Relaxed structures: amorphous SiO2/HfO2 with an oxide layer of 75% Tl and 25% Sn

Each slab has the added oxide between SiO2 below and HfO2 above. Learned potentials melted, quenched and relaxed it. DFT then relaxed only its middle, for up to 12 steps.

A slab (Hf24O103Si24Sn2Tl6), relaxed in r2SCAN:
159
Lattice="10.5 0 0 0 10.5 0 0 0 29" pbc="T T F"
O 8.064 9.692 5.072
O 6.904 7.275 5.314
O 8.141 2.042 5.514
O 1.685 6.778 5.583
O 9.667 7.594 5.588
O 1.143 9.414 5.577
O 4.306 6.373 5.71
Si 8.178 8.204 5.778
O 1.596 1.596 5.891
O 2.412 4.269 5.952
Si 8.206 0.493 6.067
Si 0.683 7.931 6.111
Si 2.838 5.842 6.237
O 10.346 3.455 6.266
Si 5.647 7.048 6.366
Si 0.858 0.258 6.459
Si 1.409 3.101 6.524
O 9.749 0.4 6.581
Si 8.802 3.103 6.59
O 8.108 4.556 6.765
O 5.395 8.51 7.095
O 6.993 0.261 7.162
O 7.948 8.412 7.398
O 6.148 6.028 7.514
O 0.767 7.976 7.742
O 2.857 6.079 7.831
Si 6.639 9.309 7.831
O 8.52 2.298 7.987
O 1.36 10.481 7.982
O 1.627 2.932 8.111
Si 7.375 5.182 8.082
O 8.536 6.083 8.767
Si 0.899 9.18 8.832
O 6.852 3.969 9.016
Si 2.318 5.533 9.305
Si 8.094 2.981 9.381
O 6.491 9.48 9.414
O 0.678 5.681 9.501
O 2.415 9.043 9.534
Si 2.105 2.599 9.656
O 2.845 4.051 9.825
O 3.03 1.247 9.879
Si 9.591 5.572 9.894
O 9.236 3.974 10.027
O 10.404 9.225 10.105
O 7.621 1.746 10.23
O 3.047 6.394 10.473
Si 3.036 10.193 10.502
O 0.916 2.524 10.767
Si 6.118 9.336 10.986
O 4.51 9.72 11.04
O 9.165 6.55 11.149
O 6.607 7.791 11.37
Si 0.316 9.801 11.605
O 9.922 0.66 11.75
O 1.889 10.217 11.685
O 4.79 4.933 11.924
Si 3.423 5.737 11.9
Si 7.753 6.762 11.967
Sn 7.728 1.576 12.125
O 7.243 5.241 12.112
O 6.905 10.28 12.072
Si 0.182 2.106 12.182
O 9.226 2.792 12.634
O 6.253 2.78 12.679
Si 6.048 4.391 12.813
O 2.325 4.823 12.772
O 10.453 8.957 12.896
O 3.179 7.006 12.97
O 1.119 2.034 13.45
O 0.386 6.281 13.541
O 8.023 7.312 13.493
Si 1.965 6.132 13.71
Sn 9.78 7.712 14.22
O 5.862 4.718 14.38
Tl 3.817 2.64 14.979
Tl 5.531 6.884 15.091
Tl 0.157 3.302 15.204
O 2.246 6.373 15.274
Tl 1.539 10.411 15.252
Tl 7.327 2.803 15.683
Tl 7.099 10.026 15.683
O 10.111 8.158 16.037
O 5.41 1.156 16.238
O 10.284 1.196 16.172
O 3.905 4.928 16.596
Si 2.687 5.958 16.752
O 1.374 5.701 17.698
O 3.297 7.131 17.696
O 8.877 9.938 17.904
O 6.339 3.003 18
O 8.987 2.972 17.979
O 9.153 6.319 18.031
O 6.252 9.708 18.05
O 0.939 9.877 18.049
O 3.745 9.855 18.033
Hf 10.199 1.162 18.147
O 3.809 2.764 18.069
O 1.006 2.893 18.119
O 6.023 6.391 18.091
Hf 10.02 8.302 18.105
Hf 4.944 1.058 18.2
Hf 4.991 4.475 18.323
Hf 10.176 4.556 18.438
Hf 4.9 8.203 18.524
Hf 7.593 6.369 19.538
Hf 2.313 9.915 19.545
Hf 2.375 2.813 19.559
Hf 7.622 2.874 19.579
O 3.46 4.765 19.601
Hf 2.27 6.446 19.611
Hf 7.6 9.927 19.567
O 8.726 1.147 19.729
O 8.66 8.152 19.674
O 3.452 1.079 19.812
O 0.861 7.958 19.784
O 6.19 1.132 19.922
O 8.709 4.635 19.875
O 0.954 1.117 19.987
O 6.191 4.619 20.029
O 0.915 4.724 20.048
O 3.48 8.116 19.977
O 6.191 8.108 20.074
O 2.064 2.878 21.674
O 7.32 2.875 21.683
O 2.068 6.374 21.674
O 7.319 6.368 21.679
O 2.064 9.872 21.674
O 7.313 9.878 21.681
O 4.789 2.874 21.868
O 10.04 2.879 21.879
O 4.792 6.375 21.876
O 10.041 6.378 21.871
O 4.788 9.877 21.876
O 10.034 9.875 21.866
Hf 0.65 1.125 22.154
Hf 5.904 1.127 22.166
Hf 0.655 4.629 22.16
Hf 5.906 4.624 22.162
Hf 0.654 8.128 22.156
Hf 5.902 8.126 22.162
Hf 3.316 2.874 23.258
Hf 8.568 2.876 23.269
Hf 3.316 6.374 23.262
Hf 8.569 6.375 23.264
Hf 3.313 9.874 23.261
Hf 8.568 9.874 23.263
O 2.017 1.125 23.627
O 7.27 1.129 23.642
O 2.018 4.63 23.637
O 7.271 4.625 23.64
O 2.021 8.127 23.631
O 7.273 8.124 23.633
O 4.458 1.129 23.687
O 9.712 1.12 23.682
O 4.461 4.62 23.681
O 9.714 4.63 23.687
O 4.462 8.124 23.687
O 9.715 8.127 23.684

A slab (Hf24O103Si24Sn2Tl6), relaxed in r2SCAN:
159
Lattice="10.5 0 0 0 10.5 0 0 0 29" pbc="T T F"
O 3.106 8.949 5.16
O 0.48 10.253 5.189
O 5.95 8.423 5.311
O 4.925 0.256 5.641
O 8.492 9.428 5.748
Si 4.584 9.181 5.838
O 8.967 1.576 5.889
Si 1.683 9.349 5.883
O 7.892 6.78 5.986
Si 9.61 0.079 6.067
Si 7.364 8.308 6.155
O 0.907 7.991 6.277
O 6.48 2.259 6.404
O 8.209 4.13 6.58
O 10.202 5.732 6.699
Si 5.309 1.259 6.845
Si 8.014 2.541 6.811
Si 8.597 5.654 6.93
O 3.987 2.076 7.213
O 2.145 10.183 7.195
Si 0.682 6.831 7.355
O 4.511 8.769 7.432
O 10.131 0.107 7.625
O 2.105 6.207 7.726
O 7.072 8.589 7.739
Tl 5.353 5.895 7.832
O 5.833 0.377 8.107
Si 1.116 0.447 8.188
O 1.533 2.036 8.173
O 8.243 2.182 8.383
Si 3.064 2.583 8.411
Si 5.747 9.278 8.377
O 3.358 4.165 8.479
O 8.265 6.064 8.48
O 0.012 7.313 8.759
Si 2.675 5.5 9.046
Si 9.17 6.924 9.571
O 3.889 6.263 9.723
O 1.242 10.417 9.665
O 3.613 1.964 9.793
O 5.473 8.763 9.861
Si 8.235 2.183 10.037
O 1.436 5.021 9.976
O 8.556 8.261 10.22
O 8.405 3.712 10.495
O 9.467 1.391 10.737
O 6.864 1.583 10.702
O 9.416 5.964 10.805
O 2.102 8.55 11.121
Si 1.605 10.078 11.176
Si 3.361 2.066 11.386
Si 5.417 8.673 11.497
Si 1.549 4.704 11.556
O 2.566 3.434 11.748
Si 9.093 4.64 11.661
O 2.646 0.675 11.781
Tl 5.504 5.181 11.799
Si 8.335 8.445 11.862
O 5.334 10.208 11.946
O 6.756 7.949 12.03
Si 6.05 1.153 12.06
O 4.789 2.208 12.128
O 0.118 4.212 12.121
O 8.302 10.06 12.128
Si 9.539 0.617 12.196
O 2.206 6.029 12.249
O 4.252 7.766 12.194
O 0.361 10.175 12.169
Si 2.616 7.611 12.334
O 9.316 7.721 12.834
O 8.057 4.735 12.856
O 6.859 1.253 13.432
O 9.691 1.556 13.481
O 2.032 8.171 13.717
Tl 2.073 3.964 14.684
Tl 7.669 4.576 15.047
Sn 1.71 9.653 15.003
Si 6.809 1.144 15.076
O 1.803 1.24 15.091
Tl 9.018 7.751 15.11
O 5.36 1.737 15.429
O 3.668 9.834 15.36
Hf 10.015 1.67 15.49
O 8.02 2.143 15.539
O 10.303 10.097 15.566
Tl 4.03 7.397 15.787
O 7.106 10.196 15.786
O 10.468 3.568 16.184
Hf 3.695 1.097 16.299
O 3.37 3.152 16.527
O 1.444 8.531 16.694
O 5.824 7.862 17.404
O 9.545 1.03 17.496
O 5.207 0.285 17.705
O 2.026 0.552 17.691
O 1.947 5.725 17.723
Hf 6.874 9.447 17.686
O 8.892 5.865 17.816
Hf 0.267 9.756 17.754
O 5.392 5.17 17.903
O 8.875 8.884 17.88
Hf 0.158 4.581 17.957
Hf 3.471 4.311 18.106
Hf 7.342 4.477 18.25
O 6.882 2.608 18.754
O 1.536 3.362 18.766
O 9.182 3.493 18.849
O 3.944 2.696 19.171
Hf 5.408 6.903 19.234
O 3.715 7.981 19.157
Hf 8.826 1.593 19.257
Sn 9.047 7.3 19.335
O 0.404 8.286 19.284
Hf 5.385 1.323 19.377
Hf 2.097 1.538 19.396
Hf 2.04 7.013 19.361
O 7.141 8.019 19.529
O 7.232 0.253 19.644
O 0.183 0.579 19.745
O 3.617 5.536 19.846
O 0.163 5.751 19.788
O 3.659 0.323 19.934
O 7.087 5.452 19.866
O 1.929 1.533 21.466
O 5.431 1.532 21.47
O 8.931 1.533 21.47
O 1.932 6.784 21.475
O 5.431 6.78 21.473
O 8.934 6.784 21.472
O 1.934 4.257 21.665
O 5.433 4.254 21.666
O 8.934 4.257 21.67
O 1.934 9.505 21.668
O 5.434 9.504 21.664
O 8.932 9.505 21.666
Hf 3.684 0.118 21.95
Hf 0.182 0.12 21.951
Hf 7.184 0.12 21.953
Hf 0.183 5.372 21.957
Hf 3.684 5.371 21.955
Hf 7.184 5.369 21.954
Hf 1.933 2.782 23.052
Hf 5.432 2.782 23.056
Hf 8.933 2.782 23.056
Hf 1.932 8.034 23.06
Hf 5.433 8.033 23.056
Hf 8.932 8.033 23.057
O 0.182 1.487 23.423
O 3.682 1.486 23.421
O 7.184 1.486 23.427
O 0.182 6.738 23.431
O 3.684 6.737 23.428
O 7.183 6.737 23.426
O 0.186 3.927 23.48
O 3.683 3.928 23.48
O 7.182 3.927 23.482
O 0.182 9.181 23.48
O 3.684 9.179 23.48
O 7.181 9.178 23.481

A slab (Hf24O103Si24Sn2Tl6), relaxed in r2SCAN:
159
Lattice="10.5 0 0 0 10.5 0 0 0 29" pbc="T T F"
O 5.563 3.87 5.104
O 8.309 4.967 5.119
O 2.836 3.386 5.339
O 0.028 6.51 5.378
O 0.514 9.245 5.494
O 0.252 3.848 5.602
O 1.137 1.319 5.796
Si 7.028 4.199 5.806
Si 9.777 5.136 5.84
O 6.629 0.207 5.999
O 9.182 0.542 6.018
O 7.637 2.713 6.015
Si 4.324 3.213 5.981
O 4.456 1.588 6.109
Si 1.472 2.885 6.075
Si 0.607 7.782 6.208
O 4.326 9.26 6.158
Si 0.201 0.11 6.329
Si 7.81 1.194 6.514
O 2.194 7.564 6.526
Si 5.103 0.162 6.551
O 6.644 5.121 7.101
Si 3.623 8.075 7.097
O 4.559 6.758 7.31
O 4.365 4.037 7.403
O 9.522 5.233 7.428
O 10.154 7.907 7.531
O 1.792 2.909 7.667
Si 5.218 5.362 7.869
O 0.399 10.289 7.951
O 7.838 1.337 8.116
O 5.194 0.178 8.158
O 3.38 8.829 8.523
Si 10.381 8.952 8.764
Si 9.398 4.749 8.951
O 8.054 3.858 9.129
Si 1.559 3.139 9.263
Si 4.445 9.784 9.256
Si 7.884 2.263 9.412
O 0.081 3.755 9.361
O 5.401 5.466 9.468
O 0.807 7.941 9.665
O 9.13 9.352 9.721
O 2.488 4.263 9.975
O 9.432 6.024 9.963
O 5.5 8.81 9.981
O 1.741 1.824 10.178
O 6.466 2.128 10.216
O 3.727 0.223 10.315
O 9.096 1.771 10.35
Si 0.06 6.946 10.699
Si 2.31 0.584 11.046
Si 5.225 5.569 11.077
Si 8.964 9.238 11.345
O 1.252 9.96 11.292
Si 2.337 4.931 11.477
O 3.707 5.82 11.531
O 1.117 6.043 11.483
Si 5.942 8.49 11.484
Si 6.366 2.686 11.729
O 5.941 6.886 11.716
O 7.439 8.929 11.719
O 5.847 4.223 11.771
O 9.825 7.915 11.812
Si 9.201 1.695 11.976
O 9.198 0.075 12.213
O 7.819 2.533 12.437
O 5.02 9.409 12.504
O 3.012 0.822 12.583
O 5.433 1.704 12.633
O 10.367 2.349 12.8
O 2.186 4.049 12.761
Si 4.525 0.395 13.034
Tl 1.567 8.768 13.237
Tl 9.657 4.366 13.905
Tl 1.921 2.389 14.399
O 4.667 0.316 14.637
O 7.226 0.323 14.693
Tl 3.252 5.58 15.039
Tl 9.668 10.484 15.144
Sn 6.183 1.96 15.205
Tl 6.649 5.636 15.244
Sn 6.141 9.252 15.29
O 4.606 3.108 15.533
O 7.809 3.068 15.539
O 4.62 8.045 15.551
O 7.79 8.177 15.582
O 6.167 1.638 17.23
O 9.793 1.65 17.323
O 2.615 6.892 17.33
O 6.139 9.493 17.331
O 2.661 1.693 17.426
O 2.639 4.181 17.389
O 9.782 4.152 17.43
O 9.784 6.919 17.392
O 6.235 4.186 17.526
O 6.224 6.943 17.471
O 2.633 9.383 17.483
O 9.781 9.41 17.453
Hf 8.048 2.946 17.628
Hf 4.385 2.919 17.654
Hf 4.36 8.077 17.658
Hf 8.045 8.051 17.663
Hf 0.963 2.825 17.846
Hf 0.962 8.089 17.884
Hf 2.731 0.281 18.933
Hf 6.197 0.288 18.917
Hf 9.684 0.286 18.936
Hf 2.703 5.506 18.949
O 7.932 1.42 19.044
Hf 6.216 5.549 18.98
Hf 9.714 5.513 18.952
O 4.497 1.419 19.11
O 4.402 6.643 19.14
O 8.005 6.637 19.175
O 0.94 1.391 19.253
O 0.975 6.652 19.286
O 4.487 9.375 19.341
O 7.926 9.378 19.322
O 0.972 4.109 19.421
O 4.395 4.13 19.369
O 8.023 4.128 19.382
O 0.939 9.377 19.433
O 2.701 0.018 21.06
O 6.206 0.015 21.06
O 9.705 0.019 21.061
O 2.71 5.268 21.074
O 6.209 5.267 21.074
O 9.712 5.272 21.08
O 2.705 2.741 21.265
O 6.208 2.74 21.262
O 9.708 2.744 21.268
O 2.71 7.988 21.257
O 6.208 7.986 21.258
O 9.709 7.991 21.266
Hf 0.96 9.106 21.542
Hf 4.459 9.104 21.54
Hf 7.957 9.104 21.544
Hf 0.958 3.859 21.561
Hf 4.458 3.856 21.554
Hf 7.958 3.858 21.559
Hf 2.705 1.266 22.648
Hf 6.206 1.266 22.647
Hf 9.705 1.266 22.65
Hf 2.711 6.521 22.655
Hf 6.209 6.52 22.656
Hf 9.711 6.523 22.662
O 0.966 5.225 23.037
O 4.461 5.225 23.029
O 7.959 5.225 23.034
O 0.953 10.471 23.017
O 4.456 10.473 23.012
O 7.955 10.472 23.017
O 0.956 2.413 23.083
O 4.456 2.414 23.078
O 7.955 2.413 23.081
O 0.963 7.669 23.076
O 4.46 7.67 23.076
O 7.957 7.668 23.078

A slab (Hf24O103Si24Sn2Tl6), relaxed in r2SCAN:
159
Lattice="10.5 0 0 0 10.5 0 0 0 29" pbc="T T F"
O 8.124 0.929 5.116
O 9.106 3.44 5.316
O 7.974 6.078 5.259
O 7.489 8.835 5.333
O 5.513 0.102 5.429
O 0.269 1.223 5.388
Si 9.298 1.867 5.754
Si 7.098 10.354 5.777
O 2.879 0.58 5.928
O 4.642 2.486 6.02
Si 8.251 4.642 6.038
Si 7.268 7.373 6.013
O 5.643 7.14 6.053
O 6.774 4.021 6.238
O 1.047 9.253 6.192
Si 1.318 0.357 6.308
Si 4.408 0.924 6.312
O 4.247 4.987 6.275
O 2.831 7.26 6.372
Si 5.257 3.793 6.707
Si 4.265 6.544 6.695
Si 1.547 7.996 7.098
O 7.22 0.104 7.389
O 9.171 1.807 7.374
O 9.016 5.047 7.427
O 0.276 7.023 7.381
O 8.074 7.434 7.446
O 1.049 0.831 7.845
O 4.71 0.629 7.902
Si 9.333 6.546 8.001
O 5.75 8.758 8.206
O 5.366 3.629 8.319
O 4.401 6.579 8.317
Si 6.03 10.327 8.443
Si 10.263 1.562 8.526
O 2.059 8.61 8.506
O 2.837 3.448 8.879
O 0.234 3.015 9.095
Si 5.104 7.698 9.21
Si 4.313 3.572 9.524
O 9.26 6.425 9.613
O 9.774 0.654 9.791
Si 1.504 3.742 9.777
O 1.427 5.373 9.91
O 6.345 0.12 9.98
Si 2.508 8.932 10.024
O 6.283 7.122 10.143
O 4.076 8.455 10.177
O 4.453 4.926 10.432
O 4.573 2.359 10.558
O 9.532 8.66 10.745
O 2.362 10.356 10.672
O 1.792 7.794 10.952
Si 9.339 7.091 11.086
Si 9.593 10.234 11.137
O 1.688 3.324 11.317
Si 1.545 6.252 11.266
Si 6.629 10.475 11.563
Si 6.447 7.366 11.722
O 8.185 0.143 11.814
O 0.035 6.328 11.936
Si 4.319 5.189 12.01
O 7.991 6.932 12.021
Tl 1.499 1.395 12.137
O 6.203 8.954 12.101
Si 4.662 2.189 12.169
O 2.77 5.725 12.274
O 5.96 1.201 12.386
O 0.112 10.401 12.372
O 5.368 6.38 12.485
O 4.718 3.771 12.753
O 3.523 1.388 12.941
Tl 3.39 9.322 13.054
O 1.109 2.314 14.231
Tl 1.115 4.627 14.704
O 1.692 10.318 15.031
Tl 8.344 5.974 15.375
Si 1.447 1.396 15.524
Tl 8.777 9.851 15.631
Tl 4.53 4.201 15.927
Sn 5.053 8.617 16.075
O 2.763 2.005 16.304
O 6.466 7.144 16.329
O 0.062 1.316 16.449
O 3.128 7.673 16.376
O 10.379 7.905 16.376
Sn 1.573 8.942 16.463
O 2.025 10.426 17.834
O 8.438 5.76 17.999
O 4.986 0.499 18.128
O 8.237 0.482 18.07
O 4.957 3.008 18.081
O 8.302 3.007 18.145
O 1.449 5.658 18.069
O 4.82 5.733 18.107
O 4.945 8.306 18.182
O 8.373 8.252 18.219
Hf 3.198 1.663 18.321
Hf 9.972 1.787 18.329
O 1.335 2.729 18.395
Hf 6.681 6.948 18.4
Hf 10.113 6.997 18.439
O 1.407 8.124 18.4
Hf 3.138 6.859 18.516
Hf 6.626 1.678 18.61
O 10.27 0.224 19.587
Hf 1.383 4.306 19.666
Hf 4.871 4.354 19.684
Hf 8.413 4.394 19.661
Hf 1.515 9.64 19.742
Hf 8.405 9.603 19.678
Hf 4.913 9.658 19.727
O 6.655 5.477 19.84
O 10.147 5.504 19.87
O 3.169 0.318 19.989
O 3.124 5.478 19.995
O 6.663 0.279 20.051
O 3.228 2.974 20.063
O 10.033 2.986 20.128
O 3.22 8.224 20.126
O 6.64 8.237 20.116
O 10.101 8.233 20.139
O 6.612 2.975 20.158
O 1.4 4.127 21.815
O 4.897 4.135 21.812
O 8.396 4.136 21.815
O 1.396 9.377 21.811
O 4.896 9.384 21.807
O 8.396 9.384 21.809
O 1.398 1.601 22.005
O 4.897 1.609 22.008
O 8.4 1.61 22.003
O 1.397 6.851 21.996
O 4.897 6.858 22.01
O 8.396 6.858 22.008
Hf 3.147 2.722 22.297
Hf 6.648 2.727 22.293
Hf 10.15 2.724 22.296
Hf 3.146 7.971 22.289
Hf 6.646 7.974 22.295
Hf 10.147 7.973 22.29
Hf 1.396 0.133 23.396
Hf 4.896 0.136 23.393
Hf 8.397 0.14 23.392
Hf 1.397 5.388 23.394
Hf 4.896 5.386 23.399
Hf 8.396 5.39 23.399
O 3.145 1.283 23.825
O 6.649 1.286 23.817
O 10.147 1.286 23.822
O 3.149 4.094 23.769
O 6.645 4.096 23.767
O 10.147 4.096 23.768
O 3.141 6.536 23.82
O 6.647 6.537 23.827
O 10.15 6.538 23.819
O 3.145 9.341 23.761
O 6.644 9.346 23.764
O 10.146 9.343 23.763

A slab (Hf24O103Si24Sn2Tl6), relaxed in r2SCAN:
159
Lattice="10.5 0 0 0 10.5 0 0 0 29" pbc="T T F"
O 7.371 4.934 5.218
O 4.651 5.591 5.19
O 2.756 3.813 5.426
O 6.246 7.569 5.405
O 1.428 1.684 5.465
O 9.384 2.866 5.46
O 9.777 0.232 5.73
Si 6.162 5.963 5.707
O 4.251 1.66 5.892
Si 10.389 1.69 6.034
Si 8.045 3.649 6.046
Si 3.29 5.213 6.009
O 2.093 6.323 6.021
O 6.211 10.37 6.031
Si 2.782 2.344 6.114
O 6.855 2.518 6.07
O 8.3 8.687 6.178
O 0.492 8.458 6.368
Si 6.706 8.83 6.351
Si 5.757 1.38 6.505
Si 9.676 9.382 6.614
Si 1.117 7.121 7.06
O 6.214 5.723 7.313
O 8.59 4.231 7.486
O 3.717 4.89 7.539
O 10.267 6.33 7.546
O 10.495 1.789 7.665
O 2.528 2.356 7.733
O 6.161 8.542 7.848
O 5.701 1.542 8.118
O 9.468 9.701 8.184
Si 9.78 4.975 8.312
Si 5.046 5.304 8.345
O 2.06 7.514 8.331
O 0.676 4.146 8.35
Si 1.121 2.605 8.507
Si 5.218 8.245 9.086
O 4.027 9.422 9.06
O 5.591 4.075 9.197
O 4.783 6.68 9.167
Si 5.597 2.477 9.412
Si 9.668 9.293 9.742
O 9.183 5.278 9.75
Si 1.687 7.878 9.901
O 0.777 9.217 9.922
O 1.119 2.136 10.048
O 4.193 2.169 10.157
O 9.043 7.841 10.165
O 6.849 2.122 10.372
O 0.829 6.65 10.532
Si 9.714 6.467 10.716
O 5.539 8.634 10.681
Si 4.04 9.352 10.718
O 9.045 10.3 10.829
O 2.89 8.221 10.942
O 3.926 0.119 11.697
Si 3.998 1.766 11.7
Si 0.97 2.333 11.658
Si 6.992 2.346 11.973
O 0.106 3.664 11.97
O 2.542 2.319 12.207
O 9.309 5.936 12.171
O 7.855 3.683 12.264
Si 9.219 0.278 12.378
O 0.121 1.133 12.355
O 5.381 2.275 12.479
O 7.856 1.147 12.649
Si 9.294 4.382 12.693
Tl 3.433 5.949 12.726
O 9.332 9.705 13.568
O 2.217 7.854 13.772
O 5.874 6.155 13.874
Tl 5.986 8.482 14.031
O 9.484 4.339 14.265
Tl 2.2 10.16 14.329
O 8.737 7.439 14.761
Si 9.221 8.957 15.084
Tl 5.247 1.24 15.418
O 3.585 5.78 15.413
Sn 5.502 5.242 15.523
Hf 2.289 7.209 15.602
Tl 8.904 1.674 15.746
Sn 9.239 5.777 15.665
O 0.675 6.005 15.78
O 0.191 9.095 15.805
O 3.748 8.8 15.924
O 7.972 9.631 15.902
O 7.456 4.751 15.976
O 4.873 3.51 16.304
Tl 1.134 3.626 16.592
O 2.09 7.826 17.626
O 5.6 0.217 17.664
O 9.191 5.435 17.697
O 5.702 5.583 17.714
O 9.197 8.061 17.788
O 5.87 8.217 17.764
Hf 3.974 9.164 17.843
O 2.205 10.43 17.798
O 9.415 0.116 17.856
O 2.467 5.049 17.927
Hf 7.478 4.29 18.037
Hf 0.465 9.174 17.993
Hf 7.574 9.322 18.023
O 8.509 2.632 18.091
Hf 4.201 4.112 18.191
O 3.683 2.309 18.794
O 6.023 3.157 18.927
O 0.659 2.406 19.045
Hf 5.577 1.274 19.35
Hf 9.462 1.418 19.342
Hf 2.153 6.488 19.32
Hf 2.158 1.167 19.382
Hf 9.333 6.677 19.366
Hf 5.768 6.874 19.369
O 3.932 7.772 19.364
O 0.526 7.845 19.531
O 7.534 7.931 19.62
O 7.443 0.269 19.672
O 7.54 5.34 19.774
O 0.488 10.442 19.846
O 4.004 10.498 19.839
O 4.122 5.292 19.871
O 0.465 5.385 19.886
O 2.254 1.226 21.488
O 5.748 1.225 21.483
O 9.257 1.228 21.481
O 2.254 6.475 21.485
O 5.752 6.476 21.485
O 9.255 6.479 21.482
O 2.252 3.953 21.678
O 5.749 3.954 21.674
O 9.251 3.956 21.675
O 2.255 9.202 21.677
O 5.75 9.204 21.681
O 9.254 9.208 21.677
Hf 0.501 5.073 21.968
Hf 4.001 5.074 21.97
Hf 7.501 5.073 21.968
Hf 0.505 10.324 21.969
Hf 4.002 10.322 21.974
Hf 7.502 10.321 21.968
Hf 2.252 2.489 23.07
Hf 5.75 2.488 23.064
Hf 9.252 2.487 23.063
Hf 2.252 7.738 23.068
Hf 5.752 7.737 23.069
Hf 9.253 7.74 23.065
O 0.502 1.198 23.44
O 4.003 1.199 23.443
O 7.503 1.198 23.433
O 0.502 6.45 23.436
O 4.001 6.448 23.44
O 7.503 6.448 23.437
O 0.499 3.639 23.494
O 4.002 3.64 23.496
O 7.499 3.637 23.49
O 0.502 8.891 23.494
O 4 8.889 23.5
O 7.502 8.889 23.494

A slab (Hf24O103Si24Sn2Tl6), relaxed in r2SCAN:
159
Lattice="10.5 0 0 0 10.5 0 0 0 29" pbc="T T F"
O 0.847 8.879 5.027
O 0.932 1.259 5.242
O 0.265 6.257 5.354
O 2.784 7.264 5.369
Si 1.23 7.497 5.797
O 1.045 3.868 5.947
Si 0.783 10.255 5.878
O 8.918 4.305 6.016
O 5.348 8.243 5.979
O 4.71 5.647 6.107
Si 4.135 7.156 6.226
Si 10.377 4.962 6.26
Si 1.398 2.364 6.371
O 9.794 10.191 6.474
O 8.168 1.87 6.597
O 2.973 2.084 6.673
O 4.761 0.127 6.763
O 6.418 3.913 6.794
O 2.071 10.156 6.896
Si 7.937 3.423 6.971
Si 5.804 9.42 7.047
O 7.31 9.97 6.979
Si 8.584 0.428 7.221
Si 3.33 0.616 7.302
Si 5.347 4.935 7.422
O 1.03 7.616 7.426
O 0.608 2.029 7.752
O 10.328 5.417 7.823
O 3.703 7.353 7.785
O 4.253 4.157 8.332
O 5.888 6.121 8.444
O 8.192 3.64 8.544
Si 0.256 6.779 8.591
O 5.713 8.797 8.551
O 9.165 0.664 8.743
Si 4.938 7.411 8.841
O 3.46 0.611 8.91
Si 0.062 1.382 9.096
O 9.409 7.593 9.167
O 1.141 0.506 9.86
Si 3.964 3.734 9.937
O 1.12 6.473 9.91
O 10.237 2.624 10.042
O 2.706 2.737 10.031
Si 8.856 3.417 9.993
Si 2.652 1.087 10.229
O 4.505 7.409 10.359
O 5.223 2.987 10.706
Si 8.99 8.194 10.662
O 7.979 9.485 10.705
O 7.805 2.567 10.84
O 9.287 4.734 10.831
O 3.587 5.047 10.848
Tl 6.737 5.629 11.234
O 0.017 8.463 11.306
Si 0.929 7.118 11.406
Si 3.741 6.529 11.478
O 3.044 0.576 11.647
Si 6.419 2.326 11.606
O 6.237 0.734 11.736
O 8.326 7.202 11.721
O 2.425 7.354 11.893
Si 7.066 9.853 12.059
Tl 10.279 0.56 12.431
Si 9.827 4.785 12.384
O 5.865 8.807 12.427
O 0.271 6.086 12.463
O 4.621 6.566 12.83
O 0.177 3.539 12.981
O 6.634 2.959 13.095
O 8.454 4.884 13.269
O 8.048 9.941 13.319
Si 5.127 7.953 13.599
Tl 3.932 0.866 13.697
Tl 8.577 7.805 14.094
Si 7.606 3.771 14.175
O 3.94 8.776 14.316
O 6.165 7.378 14.695
O 0.321 0.998 14.819
Hf 0.264 3.062 14.905
O 8.741 2.943 14.961
O 6.631 4.542 15.156
O 1.03 8.336 15.449
O 2.304 3.044 15.577
O 0.6 4.972 15.654
O 3.552 6.434 15.831
Hf 5.504 5.901 16.04
Hf 3.175 8.433 16.218
Sn 0.306 10.074 16.228
Tl 6.5 0.42 16.294
Hf 10.382 6.736 16.357
O 2.321 10.307 16.448
O 4.949 9.139 16.895
Hf 2.487 4.835 16.989
Hf 2.521 1.704 17.055
O 4.548 4.489 17.212
O 0.232 1.258 17.415
O 9.824 8.745 17.421
O 1.468 6.614 17.489
O 4.396 1.649 17.602
O 9.196 5.847 17.563
O 5.946 6.72 17.739
O 1.69 3.317 18.075
O 3.219 8.396 18.453
O 7.282 9.469 18.708
Hf 5.432 8.604 18.794
O 3.087 5.452 18.964
O 7.132 4.482 19.122
Hf 5.208 5.218 19.12
O 2.307 1.139 19.201
Hf 0.446 1.824 19.327
Hf 8.825 5.321 19.449
Sn 2.092 7.094 19.395
Hf 8.988 8.793 19.383
Tl 7.549 1.918 19.468
Hf 4.182 1.592 19.583
O 8.115 7.107 19.786
O 10.055 3.541 19.941
O 10.108 0.065 19.953
O 4.922 3.39 20.029
O 0.191 7.126 19.958
O 5.068 10.395 19.961
O 5.071 7.028 20.053
O 3.652 1.773 21.674
O 8.899 1.771 21.67
O 3.647 5.265 21.676
O 8.896 5.265 21.678
O 3.651 8.764 21.677
O 8.899 8.762 21.676
O 0.925 1.767 21.871
O 6.176 1.766 21.866
O 0.922 5.266 21.879
O 6.174 5.265 21.873
O 0.925 8.764 21.874
O 6.175 8.765 21.871
Hf 5.063 0.016 22.16
Hf 10.313 0.016 22.157
Hf 5.059 3.515 22.159
Hf 10.31 3.516 22.163
Hf 5.06 7.013 22.16
Hf 10.31 7.015 22.166
Hf 2.397 1.766 23.258
Hf 7.647 1.766 23.255
Hf 2.396 5.264 23.263
Hf 7.645 5.264 23.261
Hf 2.396 8.764 23.261
Hf 7.645 8.764 23.259
O 3.69 0.018 23.63
O 8.939 0.018 23.625
O 3.688 3.515 23.632
O 8.938 3.514 23.634
O 3.687 7.015 23.631
O 8.937 7.015 23.636
O 1.25 0.017 23.684
O 6.5 0.017 23.684
O 1.247 3.514 23.69
O 6.497 3.514 23.684
O 1.247 7.018 23.694
O 6.497 7.016 23.686
